Relaxed structures from a DFT study of P substituting for Si at the coincidence interface of Si-terminated CoSi2(111) with two sheets of graphene

They can include metastable forms and reference structures, such as a clean host or a free molecule. Learned potentials proposed many of the starting structures, and made any amorphous part.

A periodic cell (Co32PSi63), relaxed in r2SCAN+rVV10:
96
Lattice="10.6141 0 0 0 10.6141 0 0 0 10.6141" pbc="T T T"
Co 5.34 0.036 0.035
Co 7.92 2.615 0.036
Co 10.603 5.299 0.002
Co 2.657 7.968 0.001
Si 1.324 1.325 1.324
Si 3.94 1.328 1.327
P 6.632 1.322 1.32
Si 9.319 1.329 1.328
Si 1.322 3.983 1.327
Si 3.985 3.971 1.321
Si 6.63 4.018 1.327
Si 9.278 3.971 1.326
Si 1.324 6.631 1.323
Si 3.975 6.636 1.328
Si 6.631 6.632 1.324
Si 9.284 6.636 1.327
Si 1.322 9.289 1.328
Si 3.984 9.291 1.326
Si 6.629 9.253 1.327
Si 9.278 9.291 1.321
Co 7.919 0.038 2.614
Co 5.343 2.613 2.613
Co 2.658 5.299 2.649
Co 10.603 7.968 2.65
Co 0 2.656 2.655
Co 7.959 5.31 2.655
Co 5.301 7.957 2.655
Co 2.648 10.611 2.655
Si 1.323 1.329 3.982
Si 3.984 1.322 3.97
Si 6.63 1.329 4.018
Si 9.278 1.327 3.97
Si 1.327 3.98 3.979
Si 3.993 3.965 3.964
Si 6.634 3.97 3.97
Si 9.286 3.985 3.984
Si 1.323 6.636 3.975
Si 3.975 6.628 3.979
Si 6.63 6.636 3.981
Si 9.287 6.634 3.979
Si 1.321 9.282 3.979
Si 3.973 9.287 3.985
Si 6.628 9.291 3.97
Si 9.266 9.306 3.964
Co 10.603 0.003 5.297
Co 2.658 2.651 5.299
Co 7.96 2.655 5.309
Co 5.307 5.299 5.298
Co 10.613 5.309 5.308
Co 2.648 7.958 5.308
Co 7.954 7.968 5.298
Co 5.301 10.611 5.309
Si 1.324 1.324 6.63
Si 3.976 1.329 6.635
Si 6.631 1.324 6.631
Si 9.284 1.329 6.635
Si 1.323 3.976 6.635
Si 3.976 3.98 6.627
Si 6.63 3.983 6.634
Si 9.287 3.979 6.633
Si 1.324 6.631 6.63
Si 3.983 6.636 6.634
Si 6.631 6.631 6.631
Si 9.277 6.636 6.634
Si 1.323 9.296 6.634
Si 3.975 9.283 6.633
Si 6.629 9.289 6.635
Si 9.287 9.283 6.627
Co 2.657 0.003 7.967
Co 5.301 2.656 7.956
Co 10.604 2.65 7.966
Co 2.649 5.309 7.957
Co 7.954 5.299 7.966
Co 5.306 7.967 7.967
Co 10.612 7.958 7.956
Co 7.96 10.611 7.957
Si 1.322 1.329 9.288
Si 3.984 1.327 9.29
Si 6.629 1.329 9.252
Si 9.279 1.322 9.29
Si 1.321 3.98 9.282
Si 3.973 3.986 9.285
Si 6.629 3.971 9.29
Si 9.266 3.966 9.305
Si 1.322 6.636 9.294
Si 3.976 6.634 9.282
Si 6.63 6.636 9.287
Si 9.287 6.628 9.282
Si 1.327 9.283 9.282
Si 3.992 9.306 9.304
Si 6.633 9.291 9.29
Si 9.287 9.286 9.285
Co 2.647 2.656 10.611
Co 5.302 5.31 10.611
Co 7.96 7.957 10.61
Co -0.001 10.611 10.611

A periodic cell (C84Co36PSi71), relaxed in r2SCAN+rVV10 with the first 69 atoms held:
192
Lattice="5.6295 9.7506 0 -11.259 0 0 0 0 20.6422" pbc="T T T"
C -9.938 0.454 15.361
C -2.432 0.453 15.366
C -4.844 0.918 15.366
C -1.091 0.918 15.361
C -7.257 1.382 15.364
C -3.504 1.382 15.369
C -9.669 1.847 15.358
C -5.916 1.847 15.364
C -8.33 2.31 15.364
C -0.823 2.311 15.358
C -3.235 2.775 15.366
C 0.517 2.775 15.361
C -5.648 3.239 15.358
C -1.894 3.239 15.364
C -8.061 3.704 15.366
C -4.308 3.704 15.361
C -6.72 4.168 15.361
C 0.786 4.169 15.366
C -1.627 4.632 15.364
C 2.126 4.632 15.369
C -4.04 5.097 15.358
C -0.287 5.098 15.364
C -6.452 5.561 15.358
C -2.7 5.56 15.364
C -5.112 6.025 15.361
C 2.394 6.025 15.366
C -0.019 6.489 15.358
C 3.735 6.489 15.364
C -2.432 6.954 15.366
C 1.321 6.954 15.361
C -4.844 7.419 15.366
C -1.091 7.419 15.361
C -3.504 7.883 15.369
C 4.002 7.883 15.364
C -5.916 8.348 15.364
C 1.59 8.347 15.358
C -0.823 8.812 15.358
C 2.929 8.811 15.364
C -3.236 9.276 15.366
C 0.517 9.275 15.361
C -1.895 9.74 15.364
C 5.611 9.74 15.358
Si -9.134 0.296 18.769
Si -5.378 0.299 18.769
Si -1.629 0.3 18.769
Si -3.504 3.547 18.769
Si 0.252 3.55 18.769
Si -7.258 3.551 18.769
Si -5.378 6.8 18.769
Si -1.629 6.801 18.769
Si 2.125 6.797 18.769
Co -9.133 2.464 19.424
Co -5.382 2.466 19.424
Co -1.626 2.467 19.424
Co -7.255 5.717 19.424
Co -3.503 5.714 19.424
Co 0.248 5.716 19.424
Co -5.382 8.966 19.424
Co -1.626 8.968 19.424
Co 2.126 8.964 19.424
Si -7.257 1.382 20.189
Si -3.504 1.382 20.186
Si 0.249 1.382 20.189
Si -5.38 4.632 20.189
Si -1.627 4.632 20.189
Si 2.126 4.632 20.186
Si -3.504 7.883 20.186
Si 0.249 7.883 20.189
Si 4.002 7.883 20.189
Si -9.135 2.463 1.068
Si -5.382 2.463 1.069
Si -1.628 2.463 1.069
Si -7.258 5.713 1.068
Si -3.505 5.713 1.068
Si 0.248 5.713 1.068
Si -5.382 8.964 1.068
Si -1.628 8.964 1.068
Si 2.124 8.963 1.068
Co -7.258 1.379 1.845
Co -3.504 1.38 1.844
Co 0.248 1.379 1.845
Co -5.38 4.63 1.845
Co -1.628 4.63 1.845
Co 2.125 4.63 1.841
Co -3.505 7.88 1.837
Co 0.248 7.88 1.845
Co 4.002 7.88 1.845
Si -9.134 0.295 2.58
Si -5.381 0.297 2.58
Si -1.629 0.297 2.581
Si -7.258 3.547 2.58
Si -3.504 3.546 2.581
Si 0.249 3.547 2.58
Si -5.38 6.797 2.58
Si -1.629 6.797 2.58
Si 2.125 6.796 2.58
Si -7.271 1.368 4.147
Si -3.516 1.368 4.15
Si 0.237 1.368 4.147
Si -5.394 4.618 4.147
Si -1.639 4.618 4.147
Si 2.113 4.618 4.139
Si -3.516 7.868 4.133
Si 0.237 7.867 4.147
Si 3.99 7.867 4.147
Co -9.146 0.281 4.883
Co -5.397 0.282 4.882
Co -1.637 0.282 4.883
Co -7.271 3.535 4.881
Co -3.516 3.537 4.883
Co 0.238 3.535 4.881
Co -5.39 6.786 4.883
Co -1.643 6.786 4.883
Co 2.113 6.782 4.881
Si -1.64 2.45 5.655
Si -9.146 2.453 5.653
Si -5.391 2.45 5.655
Si -7.271 5.7 5.653
Si -3.516 5.699 5.66
Si 0.239 5.7 5.653
Si -5.394 8.952 5.659
Si -1.638 8.952 5.659
Si 2.113 8.953 5.654
Si -9.146 0.296 7.163
Si -5.413 0.272 7.188
Si -1.62 0.271 7.189
Si -7.27 3.533 7.183
Si 0.237 3.534 7.183
Si -3.515 3.556 7.189
Si -5.403 6.777 7.163
Si -1.629 6.776 7.163
Si 2.114 6.783 7.183
Co -9.146 2.441 7.94
Co -5.39 2.447 7.936
Co -1.643 2.446 7.935
Co -7.263 5.702 7.941
Co 0.231 5.702 7.941
Co 2.112 8.953 7.934
Co -3.516 5.749 7.954
Co -5.349 8.923 7.954
Co -1.685 8.923 7.954
Si -7.262 1.365 8.589
Si -3.517 1.365 8.573
Si 0.228 1.364 8.583
Si -5.388 4.609 8.583
Si -1.645 4.608 8.589
Si 2.113 4.615 8.587
P -3.518 7.865 8.596
Si 0.239 7.873 8.582
Si 3.985 7.873 8.589
C -6.237 0.429 11.989
C -2.484 0.43 11.991
C -8.65 0.894 11.989
C -4.897 0.893 11.991
C -7.309 1.358 11.986
C 0.197 1.358 11.996
C -9.721 1.822 11.996
C -2.216 1.823 11.993
C -4.629 2.287 11.993
C -0.876 2.287 11.996
C -7.041 2.752 11.991
C -3.288 2.751 11.991
C -5.701 3.215 11.996
C 1.806 3.215 11.994
C -8.113 3.68 11.992
C -0.607 3.679 11.991
C -3.021 4.144 11.989
C 0.733 4.143 11.992
C -5.433 4.608 11.996
C -1.68 4.608 11.986
C -7.845 5.073 11.994
C -4.092 5.073 11.993
C -6.505 5.537 11.996
C 1 5.537 11.994
C -1.411 6.002 11.989
C 2.341 6.001 11.992
C -3.824 6.465 11.99
C -0.072 6.465 11.996
C -6.236 6.929 11.989
C -2.484 6.93 11.989
C -4.896 7.394 11.988
C 2.609 7.394 11.99
C 0.197 7.858 11.996
C 3.95 7.858 11.985
C -2.216 8.323 11.991
C 1.538 8.323 11.995
C -4.629 8.787 11.99
C -0.876 8.787 11.994
C -3.289 9.251 11.989
C 4.218 9.252 11.989
C 1.806 9.715 11.993
C 5.558 9.715 11.993

A periodic cell (C84Co36PSi71), relaxed in r2SCAN+rVV10 with the first 69 atoms held:
192
Lattice="5.6295 9.7506 0 -11.259 0 0 0 0 20.6422" pbc="T T T"
C -9.938 0.454 15.361
C -2.432 0.453 15.366
C -4.844 0.918 15.366
C -1.091 0.918 15.361
C -7.257 1.382 15.364
C -3.504 1.382 15.369
C -9.669 1.847 15.358
C -5.916 1.847 15.364
C -8.33 2.31 15.364
C -0.823 2.311 15.358
C -3.235 2.775 15.366
C 0.517 2.775 15.361
C -5.648 3.239 15.358
C -1.894 3.239 15.364
C -8.061 3.704 15.366
C -4.308 3.704 15.361
C -6.72 4.168 15.361
C 0.786 4.169 15.366
C -1.627 4.632 15.364
C 2.126 4.632 15.369
C -4.04 5.097 15.358
C -0.287 5.098 15.364
C -6.452 5.561 15.358
C -2.7 5.56 15.364
C -5.112 6.025 15.361
C 2.394 6.025 15.366
C -0.019 6.489 15.358
C 3.735 6.489 15.364
C -2.432 6.954 15.366
C 1.321 6.954 15.361
C -4.844 7.419 15.366
C -1.091 7.419 15.361
C -3.504 7.883 15.369
C 4.002 7.883 15.364
C -5.916 8.348 15.364
C 1.59 8.347 15.358
C -0.823 8.812 15.358
C 2.929 8.811 15.364
C -3.236 9.276 15.366
C 0.517 9.275 15.361
C -1.895 9.74 15.364
C 5.611 9.74 15.358
Si -9.134 0.296 18.769
Si -5.378 0.299 18.769
Si -1.629 0.3 18.769
Si -3.504 3.547 18.769
Si 0.252 3.55 18.769
Si -7.258 3.551 18.769
Si -5.378 6.8 18.769
Si -1.629 6.801 18.769
Si 2.125 6.797 18.769
Co -9.133 2.464 19.424
Co -5.382 2.466 19.424
Co -1.626 2.467 19.424
Co -7.255 5.717 19.424
Co -3.503 5.714 19.424
Co 0.248 5.716 19.424
Co -5.382 8.966 19.424
Co -1.626 8.968 19.424
Co 2.126 8.964 19.424
Si -7.257 1.382 20.189
Si -3.504 1.382 20.186
Si 0.249 1.382 20.189
Si -5.38 4.632 20.189
Si -1.627 4.632 20.189
Si 2.126 4.632 20.186
Si -3.504 7.883 20.186
Si 0.249 7.883 20.189
Si 4.002 7.883 20.189
Si -9.135 2.463 1.069
Si -5.382 2.464 1.069
Si -1.629 2.464 1.069
Si -7.258 5.714 1.069
Si -3.506 5.714 1.069
Si 0.248 5.714 1.069
Si -5.382 8.964 1.069
Si -1.629 8.965 1.069
Si 2.124 8.964 1.069
Co -7.258 1.381 1.844
Co -3.504 1.381 1.844
Co 0.248 1.381 1.846
Co -5.381 4.631 1.846
Co -1.628 4.631 1.84
Co 2.125 4.631 1.844
Co -3.505 7.881 1.844
Co 0.248 7.881 1.845
Co 4.001 7.881 1.847
Si -9.134 0.297 2.581
Si -5.382 0.298 2.581
Si -1.628 0.297 2.583
Si -7.258 3.547 2.581
Si -3.504 3.548 2.582
Si 0.247 3.548 2.582
Si -5.381 6.798 2.582
Si -1.629 6.797 2.581
Si 2.125 6.798 2.582
Si -7.269 1.37 4.142
Si -3.518 1.37 4.147
Si 0.238 1.37 4.148
Si -5.392 4.618 4.148
Si -1.639 4.62 4.136
Si 2.113 4.618 4.147
Si -3.515 7.871 4.146
Si 0.235 7.871 4.148
Si 3.99 7.87 4.152
Co -9.144 0.287 4.883
Co -5.395 0.287 4.883
Co -1.64 0.29 4.885
Co -7.27 3.534 4.883
Co -3.513 3.538 4.885
Co 0.234 3.538 4.885
Co -5.39 6.785 4.885
Co -1.64 6.784 4.885
Co 2.109 6.784 4.884
Si -9.144 2.452 5.655
Si -5.394 2.452 5.655
Si -1.639 2.451 5.662
Si -7.269 5.705 5.656
Si -3.517 5.704 5.662
Si 0.238 5.704 5.662
Si -5.394 8.953 5.657
Si -1.64 8.955 5.655
Si 2.115 8.953 5.657
Si -9.144 0.286 7.185
Si -5.394 0.286 7.185
Si -1.64 0.308 7.191
Si -7.269 3.534 7.185
Si -3.526 3.529 7.165
Si 0.248 3.529 7.164
Si -5.373 6.774 7.191
Si -1.64 6.798 7.164
Si 2.094 6.774 7.19
Co -9.152 2.454 7.943
Co -5.387 2.455 7.944
Co -7.27 5.705 7.937
Co -5.397 8.949 7.938
Co -1.64 8.944 7.944
Co 2.116 8.949 7.937
Co -1.639 2.503 7.958
Co -3.472 5.675 7.957
Co 0.191 5.676 7.957
Si -7.27 1.368 8.598
Si -3.511 1.361 8.584
Si 0.231 1.36 8.586
Si -5.397 4.626 8.586
P -1.641 4.618 8.606
Si 2.116 4.626 8.584
Si -3.526 7.868 8.584
Si 0.245 7.867 8.586
Si 3.989 7.868 8.584
C -6.24 0.424 12.004
C -2.487 0.425 12.004
C -8.654 0.889 12.003
C -4.9 0.889 12.005
C -7.313 1.354 12
C 0.193 1.354 12.009
C -9.725 1.818 12.008
C -2.219 1.818 12.006
C -4.632 2.282 12.006
C -0.879 2.283 12.008
C -7.044 2.747 12.004
C -3.292 2.747 12.004
C -5.704 3.21 12.009
C 1.802 3.21 12.006
C -8.117 3.675 12.005
C -0.611 3.675 12.004
C -3.024 4.14 12.004
C 0.729 4.139 12.004
C -5.436 4.604 12.009
C -1.683 4.604 12.003
C -7.848 5.069 12.006
C -4.095 5.068 12.007
C -6.509 5.533 12.008
C 0.997 5.532 12.005
C -1.415 5.997 12.004
C 2.338 5.997 12.004
C -3.827 6.461 12.005
C -0.075 6.46 12.008
C -6.24 6.925 12.003
C -2.487 6.925 12.005
C -4.9 7.389 12.004
C 2.605 7.39 12.002
C 0.193 7.854 12.009
C 3.946 7.854 11.998
C -2.219 8.319 12.006
C 1.534 8.318 12.008
C -4.632 8.782 12.006
C -0.879 8.783 12.009
C -3.292 9.247 12.005
C 4.215 9.247 12.003
C 1.802 9.711 12.006
C 5.555 9.711 12.008

A periodic cell (C84Co36PSi71), relaxed in r2SCAN+rVV10 with the first 69 atoms held:
192
Lattice="5.6295 9.7506 0 -11.259 0 0 0 0 20.6422" pbc="T T T"
C -9.938 0.454 15.361
C -2.432 0.453 15.366
C -4.844 0.918 15.366
C -1.091 0.918 15.361
C -7.257 1.382 15.364
C -3.504 1.382 15.369
C -9.669 1.847 15.358
C -5.916 1.847 15.364
C -8.33 2.31 15.364
C -0.823 2.311 15.358
C -3.235 2.775 15.366
C 0.517 2.775 15.361
C -5.648 3.239 15.358
C -1.894 3.239 15.364
C -8.061 3.704 15.366
C -4.308 3.704 15.361
C -6.72 4.168 15.361
C 0.786 4.169 15.366
C -1.627 4.632 15.364
C 2.126 4.632 15.369
C -4.04 5.097 15.358
C -0.287 5.098 15.364
C -6.452 5.561 15.358
C -2.7 5.56 15.364
C -5.112 6.025 15.361
C 2.394 6.025 15.366
C -0.019 6.489 15.358
C 3.735 6.489 15.364
C -2.432 6.954 15.366
C 1.321 6.954 15.361
C -4.844 7.419 15.366
C -1.091 7.419 15.361
C -3.504 7.883 15.369
C 4.002 7.883 15.364
C -5.916 8.348 15.364
C 1.59 8.347 15.358
C -0.823 8.812 15.358
C 2.929 8.811 15.364
C -3.236 9.276 15.366
C 0.517 9.275 15.361
C -1.895 9.74 15.364
C 5.611 9.74 15.358
Si -9.134 0.296 18.769
Si -5.378 0.299 18.769
Si -1.629 0.3 18.769
Si -3.504 3.547 18.769
Si 0.252 3.55 18.769
Si -7.258 3.551 18.769
Si -5.378 6.8 18.769
Si -1.629 6.801 18.769
Si 2.125 6.797 18.769
Co -9.133 2.464 19.424
Co -5.382 2.466 19.424
Co -1.626 2.467 19.424
Co -7.255 5.717 19.424
Co -3.503 5.714 19.424
Co 0.248 5.716 19.424
Co -5.382 8.966 19.424
Co -1.626 8.968 19.424
Co 2.126 8.964 19.424
Si -7.257 1.382 20.189
Si -3.504 1.382 20.186
Si 0.249 1.382 20.189
Si -5.38 4.632 20.189
Si -1.627 4.632 20.189
Si 2.126 4.632 20.186
Si -3.504 7.883 20.186
Si 0.249 7.883 20.189
Si 4.002 7.883 20.189
Si -9.135 2.463 1.068
Si -5.383 2.464 1.069
Si -1.629 2.464 1.068
Si -7.259 5.715 1.068
Si -3.505 5.714 1.068
Si 0.247 5.714 1.068
Si -5.383 8.964 1.068
Si -1.629 8.964 1.069
Si 2.124 8.964 1.069
Co -7.258 1.381 1.846
Co -3.505 1.381 1.843
Co 0.248 1.381 1.843
Co -5.382 4.631 1.839
Co -1.629 4.631 1.845
Co 2.125 4.631 1.843
Co -3.505 7.881 1.843
Co 0.248 7.881 1.846
Co 4.001 7.881 1.845
Si -9.135 0.297 2.58
Si -5.381 0.298 2.581
Si -1.629 0.298 2.58
Si -7.257 3.548 2.581
Si -3.506 3.548 2.58
Si 0.248 3.547 2.58
Si -5.381 6.797 2.58
Si -1.629 6.799 2.58
Si 2.124 6.798 2.581
Si -7.271 1.37 4.147
Si -3.516 1.371 4.146
Si 0.236 1.37 4.141
Si -5.393 4.62 4.135
Si -1.64 4.619 4.147
Si 2.113 4.619 4.146
Si -3.519 7.871 4.146
Si 3.99 7.871 4.147
Si 0.236 7.87 4.152
Co -9.148 0.287 4.882
Co -5.394 0.291 4.883
Co -1.64 0.287 4.882
Co -7.267 3.538 4.884
Co -3.52 3.538 4.883
Co 0.236 3.535 4.881
Co -5.394 6.784 4.883
Co -1.645 6.785 4.883
Co 2.116 6.785 4.883
Si -9.148 2.452 5.654
Si -5.393 2.452 5.66
Si -1.638 2.452 5.653
Si -7.271 5.704 5.66
Si -3.516 5.705 5.659
Si 0.236 5.705 5.655
Si -5.394 8.956 5.654
Si -1.639 8.953 5.655
Si 2.111 8.953 5.655
Si -9.147 0.286 7.183
Si -5.394 0.309 7.189
Si -1.64 0.285 7.184
Si -7.281 3.529 7.163
Si -3.505 3.53 7.162
Si 0.236 3.536 7.183
Si -5.395 6.8 7.162
Si -1.661 6.774 7.188
Si 2.133 6.775 7.189
Co -9.141 2.455 7.941
Co -1.647 2.455 7.941
Co 0.235 5.706 7.935
Co -5.394 8.945 7.942
Co -1.637 8.95 7.935
Co 2.108 8.949 7.935
Co -5.393 2.503 7.955
Co -7.226 5.676 7.954
Co -3.563 5.676 7.954
Si -7.266 1.362 8.59
Si -3.523 1.36 8.582
Si 0.235 1.368 8.589
P -5.395 4.618 8.597
Si -1.639 4.626 8.589
Si 2.108 4.626 8.582
Si -3.509 7.868 8.582
Si 0.235 7.868 8.575
Si 3.979 7.868 8.59
C -6.223 0.437 11.997
C -2.47 0.438 11.998
C -8.636 0.902 11.997
C -4.883 0.902 11.998
C -7.295 1.367 11.993
C 0.211 1.366 12.003
C -9.707 1.831 12.002
C -2.202 1.831 12
C -4.615 2.295 12
C -0.862 2.295 12.002
C -7.027 2.76 11.998
C -3.275 2.76 11.999
C -5.687 3.224 12.005
C 1.82 3.224 12
C -8.099 3.688 11.999
C -0.593 3.687 11.997
C -3.007 4.153 11.998
C 0.747 4.152 11.998
C -5.419 4.617 12.008
C -1.666 4.617 11.993
C -7.831 5.082 12.001
C -4.079 5.081 12.005
C -6.491 5.545 12.005
C 1.014 5.545 11.999
C -1.397 6.01 11.997
C 2.355 6.01 11.998
C -3.81 6.473 12
C -0.057 6.473 12.002
C -6.223 6.937 11.998
C -2.47 6.938 11.998
C -4.883 7.402 11.999
C 2.623 7.403 11.997
C 0.211 7.867 12.002
C 3.964 7.867 11.993
C -2.202 8.332 12
C 1.552 8.331 12.002
C -4.615 8.795 12
C -0.862 8.796 12.002
C -3.275 9.26 11.998
C 4.232 9.261 11.997
C 1.82 9.724 11.999
C 5.572 9.724 12.002

A periodic cell (C84Co36PSi71), relaxed in r2SCAN+rVV10 with the first 69 atoms held:
192
Lattice="5.6295 9.7506 0 -11.259 0 0 0 0 20.6422" pbc="T T T"
C -9.938 0.454 15.361
C -2.432 0.453 15.366
C -4.844 0.918 15.366
C -1.091 0.918 15.361
C -7.257 1.382 15.364
C -3.504 1.382 15.369
C -9.669 1.847 15.358
C -5.916 1.847 15.364
C -8.33 2.31 15.364
C -0.823 2.311 15.358
C -3.235 2.775 15.366
C 0.517 2.775 15.361
C -5.648 3.239 15.358
C -1.894 3.239 15.364
C -8.061 3.704 15.366
C -4.308 3.704 15.361
C -6.72 4.168 15.361
C 0.786 4.169 15.366
C -1.627 4.632 15.364
C 2.126 4.632 15.369
C -4.04 5.097 15.358
C -0.287 5.098 15.364
C -6.452 5.561 15.358
C -2.7 5.56 15.364
C -5.112 6.025 15.361
C 2.394 6.025 15.366
C -0.019 6.489 15.358
C 3.735 6.489 15.364
C -2.432 6.954 15.366
C 1.321 6.954 15.361
C -4.844 7.419 15.366
C -1.091 7.419 15.361
C -3.504 7.883 15.369
C 4.002 7.883 15.364
C -5.916 8.348 15.364
C 1.59 8.347 15.358
C -0.823 8.812 15.358
C 2.929 8.811 15.364
C -3.236 9.276 15.366
C 0.517 9.275 15.361
C -1.895 9.74 15.364
C 5.611 9.74 15.358
Si -9.134 0.296 18.769
Si -5.378 0.299 18.769
Si -1.629 0.3 18.769
Si -3.504 3.547 18.769
Si 0.252 3.55 18.769
Si -7.258 3.551 18.769
Si -5.378 6.8 18.769
Si -1.629 6.801 18.769
Si 2.125 6.797 18.769
Co -9.133 2.464 19.424
Co -5.382 2.466 19.424
Co -1.626 2.467 19.424
Co -7.255 5.717 19.424
Co -3.503 5.714 19.424
Co 0.248 5.716 19.424
Co -5.382 8.966 19.424
Co -1.626 8.968 19.424
Co 2.126 8.964 19.424
Si -7.257 1.382 20.189
Si -3.504 1.382 20.186
Si 0.249 1.382 20.189
Si -5.38 4.632 20.189
Si -1.627 4.632 20.189
Si 2.126 4.632 20.186
Si -3.504 7.883 20.186
Si 0.249 7.883 20.189
Si 4.002 7.883 20.189
Si -9.135 2.463 1.066
Si -5.379 2.465 1.069
Si -1.631 2.466 1.069
Si -7.255 5.712 1.068
Si -3.505 5.71 1.069
Si 0.244 5.712 1.068
Si -5.382 8.964 1.066
Si -1.629 8.964 1.066
Si 2.124 8.967 1.068
Co -7.257 1.381 1.842
Co -3.505 1.384 1.848
Co 0.248 1.381 1.842
Co 2.125 4.63 1.841
Co -3.505 7.88 1.84
Co 0.248 7.881 1.843
Co 4.002 7.881 1.843
Co -5.379 4.629 1.85
Co -1.631 4.629 1.851
Si -9.134 0.296 2.575
Si -5.381 0.298 2.576
Si -1.628 0.297 2.576
Si -7.258 3.547 2.576
Si -3.506 3.546 2.613
Si 0.249 3.546 2.576
Si -5.38 6.798 2.576
Si -1.629 6.798 2.576
Si 2.125 6.797 2.572
Si -7.272 1.367 4.141
Si -3.517 1.375 4.147
Si 0.239 1.367 4.141
Si -5.388 4.616 4.149
Si -1.645 4.616 4.149
Si 2.113 4.619 4.143
Si -3.517 7.872 4.14
Si 0.236 7.869 4.144
Si 3.989 7.869 4.144
Co -9.146 0.285 4.875
Co -5.394 0.285 4.877
Co -1.64 0.285 4.877
Co -7.27 3.535 4.877
Co -3.516 3.535 4.942
Co 0.237 3.535 4.877
Co -5.394 6.786 4.877
Co -1.64 6.786 4.877
Co 2.113 6.785 4.869
Si -5.413 2.44 5.638
Si -1.619 2.44 5.638
Si -7.271 5.703 5.65
Si -3.516 5.726 5.637
Si 2.113 8.95 5.65
Si -9.146 2.45 5.651
Si 0.239 5.703 5.65
Si -5.391 8.954 5.651
Si -1.641 8.953 5.651
Si -9.145 0.284 7.177
Si -5.389 0.289 7.181
Si -1.644 0.288 7.181
Si -7.263 3.534 7.181
P -3.516 3.534 7.164
Si 0.23 3.535 7.181
Si -5.391 6.778 7.181
Si -1.643 6.777 7.181
Si 2.114 6.784 7.169
Co -9.147 2.449 7.931
Co -5.345 2.478 7.92
Co -1.689 2.477 7.919
Co -3.517 5.643 7.919
Co -7.275 5.703 7.935
Co 0.242 5.703 7.936
Co -1.64 8.949 7.931
Co 2.112 8.943 7.935
Co -5.393 8.95 7.931
Si -3.517 1.332 8.622
Si -7.246 1.381 8.575
Si 0.21 1.38 8.569
Si -5.423 4.634 8.624
Si -1.611 4.633 8.63
Si 2.112 4.616 8.583
Si -3.518 7.837 8.567
Si 0.235 7.867 8.584
Si 3.989 7.867 8.59
C -6.193 0.442 11.999
C -2.44 0.443 12.002
C -8.607 0.908 11.996
C -4.853 0.907 12.002
C -7.266 1.372 11.994
C 0.241 1.372 12.004
C -9.678 1.836 12.002
C -2.172 1.837 12.004
C -4.585 2.3 12.006
C -0.832 2.301 12.005
C -6.997 2.765 12
C -3.245 2.765 12.005
C -5.657 3.228 12.008
C 1.849 3.229 12.001
C -8.07 3.694 12.002
C -0.563 3.693 12
C -2.977 4.158 12.004
C 0.777 4.157 12.001
C -5.389 4.622 12.01
C -1.636 4.622 11.998
C -7.802 5.087 12.005
C -4.048 5.086 12.008
C -6.462 5.551 12.008
C 1.044 5.551 12.003
C -1.367 6.016 12
C 2.385 6.015 12.002
C -3.78 6.479 12.003
C -0.028 6.479 12.005
C -6.193 6.943 12.001
C -2.44 6.944 12
C -4.853 7.407 12
C 2.652 7.408 12
C 0.241 7.872 12.006
C 3.993 7.872 11.996
C -2.172 8.337 12
C 1.581 8.336 12.005
C -4.585 8.801 12
C -0.832 8.801 12.003
C -3.245 9.265 11.998
C 4.262 9.266 11.999
C 1.849 9.729 12.004
C 5.602 9.729 12.003
